Relaxed structures: P63/mmc Mg(0001) on Pm-3m ErMg(100)

18 cells of Mg(0001) on 11 of ErMg(100), with [5-1-40] along [012]; the film is strained by +1.1% and −0.7% in the plane and +0.0% along its normal. The learned potential PET-MAD placed the film on the substrate, for up to three pairs of terminations. DFT then relaxed up to 6 Å on each side of the interface, with the rest of the substrate held and the rest of the film rigid, and the same atoms of each slab alone.

The interface (Er44Mg134), relaxed in r2SCAN+rVV10:
178
Lattice="3.7485 7.497 0 -14.9941 11.2456 0 0 0 40.32" pbc="T T F"
Mg -1.874 1.875 6.804
Mg -5.623 5.623 6.804
Mg -1.874 5.623 6.804
Mg 1.874 5.623 6.804
Mg -9.371 9.372 6.804
Mg -5.623 9.372 6.804
Mg -1.874 9.372 6.804
Mg -13.12 13.12 6.804
Mg -9.371 13.12 6.804
Mg -5.623 13.12 6.804
Mg -9.371 16.869 6.804
Er -3.75 3.749 8.79
Er -0.002 3.749 8.79
Er -7.499 7.497 8.79
Er -3.75 7.497 8.79
Er -0.002 7.497 8.79
Er 3.747 7.497 8.79
Er -11.247 11.246 8.79
Er -7.499 11.246 8.79
Er -3.75 11.246 8.79
Er -11.247 14.994 8.79
Er -7.499 14.994 8.79
Mg -1.873 1.874 10.731
Mg -5.621 5.622 10.731
Mg -1.873 5.622 10.731
Mg 1.876 5.622 10.731
Mg -9.37 9.371 10.731
Mg -5.621 9.371 10.731
Mg -1.873 9.371 10.731
Mg -13.118 13.12 10.731
Mg -9.37 13.12 10.731
Mg -5.621 13.12 10.731
Mg -9.37 16.868 10.731
Er 0 0 12.634
Er -3.749 3.749 12.634
Er 0 3.748 12.634
Er -7.497 7.497 12.634
Er -3.749 7.497 12.634
Er 0 7.497 12.634
Er -11.246 11.246 12.634
Er -7.497 11.246 12.634
Er -3.748 11.246 12.634
Er -11.246 14.994 12.634
Er -7.497 14.994 12.634
Mg -1.874 1.874 14.509
Mg -5.623 5.623 14.509
Mg -1.874 5.623 14.509
Mg 1.874 5.623 14.509
Mg -9.371 9.371 14.509
Mg -5.623 9.371 14.509
Mg -1.874 9.371 14.509
Mg -13.12 13.12 14.509
Mg -9.371 13.12 14.509
Mg -5.623 13.12 14.509
Mg -9.371 16.868 14.509
Er 0.003 7.51 16.343
Er -3.741 3.755 16.355
Er 0.007 3.75 16.353
Er -7.491 7.511 16.387
Er -3.733 7.521 16.368
Er -11.242 11.241 16.375
Er -7.503 11.214 16.402
Er -3.738 11.291 16.392
Er -11.24 14.991 16.358
Er -7.506 14.971 16.386
Er -11.238 18.729 16.351
Mg -1.857 1.906 18.148
Mg 1.86 5.625 18.126
Mg -5.524 5.646 18.213
Mg -1.859 5.661 18.208
Mg -5.532 9.39 18.237
Mg -1.845 9.38 18.221
Mg -13.125 13.076 18.181
Mg -9.401 13.116 18.241
Mg -9.354 16.855 18.243
Mg -9.458 9.346 18.267
Mg -5.655 13.138 18.258
Er -7.445 7.515 19.944
Er 0.04 3.761 20.016
Er 0.116 7.529 20.029
Er 3.695 7.489 19.983
Er -7.505 11.211 20.031
Er -11.362 15.003 20.017
Er -3.654 3.753 20.129
Er -3.675 11.303 20.052
Er -3.688 7.497 20.215
Er -11.281 11.268 20.2
Er -7.582 14.964 20.236
Mg -5.423 13.089 22.271
Mg -5.729 9.742 22.372
Mg -8.824 8.885 22.476
Mg -13.482 12.663 22.494
Mg -10.016 16.898 22.485
Mg -0.993 6.001 22.661
Mg -1.356 2.877 22.791
Mg 1.837 4.452 22.776
Mg -6.17 6.686 22.78
Mg -0.524 9.243 22.83
Mg 2.15 7.391 22.905
Mg -10.535 13.748 22.869
Mg -3.76 4.934 23.134
Mg -2.89 11.166 23.142
Mg -8.169 11.899 23.082
Mg -3.29 8.068 23.286
Mg -11.102 10.676 23.296
Mg -7.688 14.999 23.357
Mg -8.096 6.966 25.384
Mg -0.497 1.367 25.514
Mg -0.092 4.473 25.47
Mg 2.832 5.727 25.533
Mg 0.301 7.58 25.507
Mg -7.621 10.072 25.514
Mg -4.769 11.331 25.514
Mg -12.566 13.843 25.482
Mg -3.01 3.187 25.583
Mg -5.562 5.141 25.636
Mg -5.179 8.225 25.597
Mg -13.039 10.749 25.569
Mg -9.677 15.168 25.606
Mg -2.578 6.325 25.653
Mg -10.473 8.941 25.725
Mg -2.175 9.505 25.67
Mg -10.039 12.084 25.672
Mg -7.164 13.228 25.691
Mg -1.207 3.069 28.168
Mg 1.708 4.319 28.168
Mg -3.706 4.943 28.168
Mg -0.791 6.193 28.168
Mg -6.205 6.818 28.168
Mg 2.125 7.442 28.168
Mg -3.29 8.067 28.168
Mg -8.704 8.692 28.168
Mg -0.374 9.317 28.168
Mg -5.789 9.941 28.168
Mg -11.203 10.566 28.168
Mg -2.873 11.191 28.168
Mg -8.288 11.816 28.168
Mg -13.702 12.44 28.168
Mg -5.372 13.065 28.168
Mg -10.787 13.69 28.168
Mg -7.871 14.939 28.168
Mg -10.37 16.814 28.168
Mg -0.517 1.377 30.762
Mg -3.017 3.251 30.762
Mg -0.101 4.501 30.762
Mg -5.516 5.125 30.762
Mg 2.815 5.75 30.762
Mg -2.6 6.375 30.762
Mg -8.015 7 30.762
Mg 0.315 7.625 30.762
Mg -5.099 8.249 30.762
Mg -10.514 8.874 30.762
Mg -2.183 9.499 30.762
Mg -7.598 10.124 30.762
Mg -13.013 10.748 30.762
Mg -4.683 11.373 30.762
Mg -10.097 11.998 30.762
Mg -7.182 13.247 30.762
Mg -12.596 13.872 30.762
Mg -9.681 15.122 30.762
Mg -1.207 3.068 33.376
Mg 1.708 4.318 33.376
Mg -3.706 4.943 33.376
Mg -0.791 6.192 33.376
Mg -6.205 6.817 33.376
Mg 2.125 7.442 33.376
Mg -3.29 8.066 33.376
Mg -8.704 8.691 33.376
Mg -0.374 9.316 33.376
Mg -5.789 9.941 33.376
Mg -11.203 10.565 33.376
Mg -2.873 11.19 33.376
Mg -8.288 11.815 33.376
Mg -13.702 12.44 33.376
Mg -5.372 13.064 33.376
Mg -10.787 13.689 33.376
Mg -7.871 14.939 33.376
Mg -10.37 16.813 33.376

The strained slab of P63/mmc Mg(0001) alone (Mg90), relaxed in r2SCAN+rVV10:
90
Lattice="3.7485 7.497 0 -14.9941 11.2456 0 0 0 24" pbc="T T F"
Mg -1.17 3.083 6.777
Mg 1.745 4.332 6.776
Mg -3.67 4.957 6.776
Mg -0.754 6.206 6.776
Mg -6.169 6.831 6.776
Mg 2.161 7.456 6.777
Mg -3.253 8.08 6.776
Mg -8.668 8.706 6.775
Mg -0.338 9.33 6.776
Mg -5.752 9.955 6.776
Mg -11.166 10.58 6.776
Mg -2.837 11.204 6.776
Mg -8.251 11.829 6.776
Mg -13.666 12.454 6.775
Mg -5.336 13.079 6.776
Mg -10.75 13.704 6.776
Mg -7.834 14.953 6.776
Mg -10.333 16.828 6.777
Mg -0.488 1.387 9.427
Mg -2.987 3.262 9.426
Mg -0.072 4.511 9.427
Mg -5.487 5.136 9.426
Mg 2.844 5.761 9.427
Mg -2.571 6.386 9.426
Mg -7.986 7.011 9.426
Mg 0.345 7.635 9.426
Mg -5.07 8.26 9.426
Mg -10.484 8.885 9.426
Mg -2.154 9.509 9.427
Mg -7.569 10.134 9.426
Mg -12.983 10.759 9.426
Mg -4.653 11.384 9.426
Mg -10.068 12.009 9.426
Mg -7.152 13.258 9.426
Mg -12.567 13.883 9.426
Mg -9.651 15.132 9.427
Mg -1.174 3.086 11.999
Mg 1.741 4.335 11.999
Mg -3.673 4.96 11.999
Mg -0.758 6.21 11.999
Mg -6.172 6.835 11.999
Mg 2.158 7.459 11.999
Mg -3.257 8.084 11.999
Mg -8.671 8.709 11.999
Mg -0.341 9.334 11.999
Mg -5.756 9.958 11.999
Mg -11.17 10.583 11.999
Mg -2.84 11.208 11.999
Mg -8.255 11.832 11.999
Mg -13.669 12.457 11.999
Mg -5.339 13.082 11.999
Mg -10.754 13.707 11.999
Mg -7.838 14.956 11.999
Mg -10.337 16.831 11.999
Mg -0.485 1.394 14.594
Mg -2.984 3.268 14.594
Mg -0.068 4.518 14.594
Mg -5.482 5.142 14.594
Mg 2.848 5.767 14.594
Mg -2.567 6.392 14.594
Mg -7.981 7.017 14.594
Mg 0.349 7.641 14.594
Mg -5.066 8.266 14.594
Mg -10.481 8.891 14.594
Mg -2.151 9.516 14.594
Mg -7.565 10.14 14.594
Mg -12.98 10.765 14.594
Mg -4.649 11.39 14.594
Mg -10.064 12.015 14.594
Mg -7.149 13.264 14.594
Mg -12.563 13.889 14.594
Mg -9.648 15.138 14.594
Mg -1.174 3.085 17.208
Mg 1.741 4.335 17.208
Mg -3.673 4.959 17.208
Mg -0.758 6.209 17.208
Mg -6.172 6.834 17.208
Mg 2.158 7.458 17.208
Mg -3.257 8.083 17.208
Mg -8.671 8.708 17.208
Mg -0.341 9.333 17.208
Mg -5.756 9.957 17.208
Mg -11.17 10.582 17.208
Mg -2.84 11.207 17.208
Mg -8.255 11.832 17.208
Mg -13.669 12.456 17.208
Mg -5.339 13.081 17.208
Mg -10.754 13.706 17.208
Mg -7.838 14.955 17.208
Mg -10.337 16.83 17.208

The interface (Er44Mg134), relaxed in r2SCAN+rVV10:
178
Lattice="3.7485 7.497 0 -14.9941 11.2456 0 0 0 40.32" pbc="T T F"
Er -0.003 0.002 7.025
Er -3.752 3.751 7.025
Er -0.003 3.751 7.025
Er -7.5 7.499 7.025
Er -3.752 7.499 7.025
Er -0.003 7.499 7.025
Er -11.249 11.248 7.025
Er -7.5 11.248 7.025
Er -3.752 11.248 7.025
Er -11.249 14.996 7.025
Er -7.5 14.996 7.025
Mg -1.875 1.878 8.894
Mg -5.624 5.626 8.894
Mg -1.875 5.626 8.894
Mg 1.873 5.626 8.894
Mg -9.372 9.375 8.894
Mg -5.624 9.375 8.894
Mg -1.875 9.375 8.894
Mg -13.121 13.123 8.894
Mg -9.372 13.123 8.894
Mg -5.624 13.123 8.894
Mg -9.372 16.872 8.894
Er -3.754 3.75 10.822
Er -0.006 3.75 10.822
Er -7.503 7.499 10.822
Er -3.754 7.499 10.822
Er -0.006 7.499 10.822
Er 3.743 7.499 10.822
Er -11.251 11.247 10.822
Er -7.503 11.247 10.822
Er -3.754 11.247 10.822
Er -11.251 14.996 10.822
Er -7.503 14.996 10.822
Mg -1.874 1.874 12.754
Mg -5.623 5.623 12.754
Mg -1.874 5.623 12.754
Mg 1.874 5.623 12.754
Mg -9.371 9.371 12.754
Mg -5.623 9.371 12.754
Mg -1.874 9.371 12.754
Mg -13.12 13.12 12.754
Mg -9.371 13.12 12.754
Mg -5.623 13.12 12.754
Mg -9.371 16.868 12.754
Er 0 0 14.628
Er -3.749 3.749 14.628
Er 0 3.748 14.628
Er -7.497 7.497 14.628
Er -3.749 7.497 14.628
Er 0 7.497 14.628
Er -11.246 11.246 14.628
Er -7.497 11.246 14.628
Er -3.748 11.246 14.628
Er -11.246 14.994 14.628
Er -7.497 14.994 14.628
Mg -5.628 5.576 16.444
Mg -9.369 9.408 16.441
Mg -1.867 9.352 16.443
Mg -9.378 13.134 16.44
Mg -1.899 1.886 16.471
Mg -1.882 5.6 16.462
Mg 1.876 5.63 16.466
Mg -5.635 9.377 16.453
Mg -13.091 13.123 16.465
Mg -5.619 13.097 16.453
Mg -9.36 16.898 16.457
Er -7.5 7.481 18.218
Er 0.01 3.765 18.274
Er -3.769 7.421 18.28
Er -3.737 11.163 18.284
Er -14.986 11.255 18.267
Er -7.522 11.294 18.29
Er -7.486 15.053 18.256
Er -3.79 3.708 18.406
Er -0.024 7.517 18.358
Er -11.207 11.296 18.387
Er -11.214 14.998 18.35
Mg -5.673 9.322 20.204
Mg -5.588 13.118 20.201
Mg -1.69 1.935 20.281
Mg -5.817 5.619 20.307
Mg -1.799 5.579 20.336
Mg 1.887 5.651 20.271
Mg -9.222 9.315 20.299
Mg -13.283 13.087 20.286
Mg -9.425 16.932 20.321
Mg -2.085 9.146 20.431
Mg -9.144 13.374 20.426
Mg -7.479 7.514 22.348
Mg -7.16 10.746 22.463
Mg -4.087 11.815 22.544
Mg 0.719 8.028 22.56
Mg -11.954 14.508 22.592
Mg -2.542 3.731 22.738
Mg 0.342 4.928 22.757
Mg -12.429 11.312 22.759
Mg -11.568 17.585 22.782
Mg 0.01 1.876 22.887
Mg -4.495 8.77 22.895
Mg -6.699 13.815 22.878
Mg -2.082 6.974 22.98
Mg -9.121 15.603 22.98
Mg -4.874 5.708 23.08
Mg -10.012 9.398 23.114
Mg -1.589 10.139 23.131
Mg -9.598 12.473 23.154
Mg -6.432 8.912 25.342
Mg -1.83 2.057 25.413
Mg 1.105 3.33 25.425
Mg -6.841 5.803 25.407
Mg 1.513 6.446 25.384
Mg -5.985 12.02 25.36
Mg -10.993 15.799 25.443
Mg -1.389 5.18 25.452
Mg -3.879 7.12 25.541
Mg -9.295 7.657 25.489
Mg -0.944 8.316 25.512
Mg -11.823 9.597 25.524
Mg -3.495 10.218 25.497
Mg -14.315 11.435 25.451
Mg -11.43 12.703 25.491
Mg -4.265 3.98 25.557
Mg -8.86 10.813 25.553
Mg -8.45 13.962 25.552
Mg 0.002 1.898 28.047
Mg -2.497 3.773 28.047
Mg 0.418 5.022 28.047
Mg -4.996 5.647 28.047
Mg -2.081 6.896 28.047
Mg -7.495 7.521 28.047
Mg 0.835 8.146 28.047
Mg -4.58 8.771 28.047
Mg -9.994 9.395 28.047
Mg -1.664 10.02 28.047
Mg -7.079 10.645 28.047
Mg -12.493 11.27 28.047
Mg -4.163 11.894 28.047
Mg -9.578 12.519 28.047
Mg -6.662 13.769 28.047
Mg -12.077 14.393 28.047
Mg -9.161 15.643 28.047
Mg -11.66 17.517 28.047
Mg -1.808 2.08 30.641
Mg 1.108 3.33 30.641
Mg -4.306 3.955 30.641
Mg -1.391 5.204 30.641
Mg -6.806 5.829 30.641
Mg 1.525 6.454 30.641
Mg -3.89 7.078 30.641
Mg -9.305 7.703 30.641
Mg -0.975 8.328 30.641
Mg -6.389 8.953 30.641
Mg -11.804 9.577 30.641
Mg -3.474 10.202 30.641
Mg -8.888 10.827 30.641
Mg -14.303 11.452 30.641
Mg -5.973 12.076 30.641
Mg -11.387 12.701 30.641
Mg -8.472 13.951 30.641
Mg -10.97 15.825 30.641
Mg 0.002 1.897 33.255
Mg -2.497 3.772 33.255
Mg 0.418 5.021 33.255
Mg -4.996 5.646 33.255
Mg -2.081 6.896 33.255
Mg -7.495 7.52 33.255
Mg 0.835 8.145 33.255
Mg -4.58 8.77 33.255
Mg -9.994 9.395 33.255
Mg -1.664 10.019 33.255
Mg -7.079 10.644 33.255
Mg -12.493 11.269 33.255
Mg -4.163 11.893 33.255
Mg -9.578 12.518 33.255
Mg -6.662 13.768 33.255
Mg -12.077 14.393 33.255
Mg -9.161 15.642 33.255
Mg -11.66 17.516 33.255
